Relaxed surfaces of Th5Sn2As4N4 (R-3m)

Miller indices refer to the conventional cell with roughly a = 4.1 Å, c = 68.2 Å. A slab's termination, or an adsorbate's site, needn't be the most stable one. Unless it was free, the lattice is the bulk crystal's, which may come from another functional.

A (0001) slab (4 As, 4 N, 2 Sn and 5 Th atoms), relaxed in r2SCAN+rVV10:
15
Lattice="4.0765 0 0 -2.0382 3.5303 0 0 0 36.4612" pbc="T T F"
Sn 0 0 7.777
As 2.038 1.177 9.223
Th 0 2.354 11.406
N 0 0 11.954
N 0 2.354 13.747
Th 0 0 14.297
As 2.038 1.177 16.475
Th 0 2.354 18.231
As 0 0 19.986
Th 2.038 1.177 22.164
N 0 2.354 22.714
N 2.038 1.177 24.507
Th 0 2.354 25.055
As 0 0 27.238
Sn 2.038 1.177 28.684

A (01-18) slab (16 As, 16 N, 8 Sn and 20 Th atoms), relaxed in r2SCAN+rVV10:
60
Lattice="4.0765 0 0 0 24.978 0 0 0 28.5905" pbc="T T F"
Sn 0 10.536 8.017
N 0 4.292 8.222
As 2.038 8.746 8.389
As 0 0.826 8.807
Th 2.038 3.316 8.805
Th 0 6.329 9.034
Th 2.038 23.842 9.23
N 2.038 17.144 9.537
As 0 21.678 9.615
N 2.038 5.489 9.837
Th 0 16.18 10.14
As 2.038 13.709 10.193
Th 2.038 19.205 10.3
Sn 0 12.056 10.677
Sn 2.038 9.202 11.1
N 0 18.36 11.145
N 2.038 2.867 11.151
Th 0 1.895 11.938
As 0 7.494 11.851
Th 2.038 5.008 12.145
As 2.038 24.384 12.072
N 0 15.715 12.482
Th 0 22.312 12.531
N 0 4.044 12.947
As 2.038 20.301 13.2
Th 2.038 14.741 13.279
As 0 12.19 13.428
Th 0 17.858 13.477
Sn 2.038 10.456 14.037
N 0 1.438 14.303
N 2.038 16.887 14.288
Sn 0 7.869 14.554
Th 2.038 0.467 15.113
As 2.038 6.135 15.163
Th 0 3.584 15.312
As 0 23.002 15.39
N 2.038 14.281 15.644
N 2.038 2.61 16.109
Th 2.038 20.991 16.059
Th 0 13.317 16.445
As 0 18.919 16.518
As 2.038 10.831 16.74
Th 2.038 16.43 16.653
N 0 15.458 17.439
N 2.038 24.943 17.446
Sn 0 9.123 17.491
Sn 2.038 6.269 17.914
Th 0 24.098 18.29
As 0 4.617 18.398
Th 2.038 2.145 18.451
N 0 12.836 18.753
As 2.038 21.625 18.976
N 0 1.181 19.054
Th 0 19.461 19.361
Th 2.038 11.996 19.557
Th 0 15.009 19.786
As 2.038 17.499 19.784
As 0 9.58 20.202
N 2.038 14.033 20.368
Sn 2.038 7.789 20.574

A (0 1 -1 11) slab (16 As, 16 N, 8 Sn and 20 Th atoms), relaxed in r2SCAN+rVV10 with the first 28 atoms held:
60
Lattice="4.0765 0 0 2.0382 26.511 0 0 0 26.8876" pbc="T T F"
N 4.076 25.252 11.011
As 2.038 9.443 11.605
Th 4.076 11.958 11.664
As 4.076 21.735 11.74
Th 2.038 24.175 11.757
Sn 2.038 5.072 11.857
Th 2.038 19.616 11.903
Sn 4.076 7.649 11.95
Th 2.038 15.057 12.049
Th 2.038 0.763 12.142
As 4.076 17.497 12.066
As 4.076 3.278 12.201
N 4.076 13.98 12.795
N 2.038 26.246 12.916
N 4.076 11.262 13.972
N 2.038 23.528 14.092
As 4.076 7.719 14.686
Th 2.038 10.235 14.745
As 2.038 20.011 14.821
Th 4.076 22.452 14.838
Sn 4.076 3.348 14.938
Sn 2.038 5.925 15.031
Th 4.076 17.892 14.984
Th 4.076 13.333 15.13
As 2.038 15.774 15.147
Th 2.038 25.55 15.223
As 2.038 1.554 15.282
N 2.038 12.256 15.876
N 4.076 14.771 8.114
N 4.076 0.475 8.225
As 4.076 11.295 8.502
As 2.038 23.482 8.529
Th 2.038 13.722 8.62
Th 4.076 25.919 8.716
Sn 2.038 9.586 8.774
Th 4.076 21.477 8.822
As 2.038 19.316 8.892
Sn 4.076 6.804 9.029
As 2.038 4.976 9.079
Th 4.076 16.742 9.087
Th 4.076 2.414 9.22
N 2.038 15.802 9.819
N 2.038 1.518 9.928
N 2.038 13.019 10.914
N 4.076 24.49 15.974
N 2.038 9.479 16.959
N 4.076 21.706 17.068
Th 4.076 8.584 17.668
As 2.038 6.022 17.808
Th 2.038 20.767 17.8
Sn 4.076 4.194 17.858
As 4.076 18.193 17.996
Sn 2.038 1.411 18.114
Th 2.038 16.031 18.065
Th 2.038 11.589 18.172
Th 4.076 23.786 18.267
As 4.076 14.026 18.358
As 2.038 26.214 18.385
N 4.076 10.523 18.663
N 2.038 22.737 18.774

A (01-15) slab (12 As, 12 N, 6 Sn and 15 Th atoms), relaxed in r2SCAN+rVV10:
45
Lattice="4.0765 0 0 2.0382 23.8724 0 0 0 28.7308" pbc="T T F"
As 2.038 5.243 8.328
Sn 4.076 6.994 8.595
N 4.076 0.919 8.911
Th 4.076 3.057 9.425
Th 2.038 0.048 9.614
As 2.038 21.433 9.988
N 2.038 2.353 10.342
Th 4.076 19.574 10.76
Sn 2.038 6.362 11.269
As 2.038 17.55 11.564
N 4.076 13.08 12.045
N 4.076 23.815 11.99
As 4.076 4.719 12.063
Th 4.076 15.224 12.547
Th 2.038 2.21 12.707
Th 2.038 12.201 12.763
Th 2.038 22.963 12.871
As 4.076 9.737 13.169
N 2.038 14.504 13.482
As 4.076 20.563 13.464
N 4.076 1.364 13.594
Sn 2.038 8.16 13.925
Th 2.038 18.652 14.365
Sn 4.076 5.271 14.805
N 2.038 12.067 15.136
N 2.038 22.799 15.249
As 4.076 16.74 15.267
As 2.038 3.694 15.562
Th 2.038 14.341 15.86
Th 4.076 1.23 15.967
Th 4.076 11.221 16.024
Th 4.076 22.079 16.184
N 2.038 0.351 16.686
As 2.038 8.712 16.668
N 4.076 13.489 16.741
As 2.038 19.754 17.167
Sn 4.076 7.069 17.462
Th 4.076 17.729 17.971
N 4.076 11.078 18.388
As 2.038 15.87 18.743
Th 4.076 13.383 19.116
Th 2.038 10.374 19.306
N 2.038 12.512 19.819
Sn 2.038 6.437 20.135
As 4.076 8.188 20.403
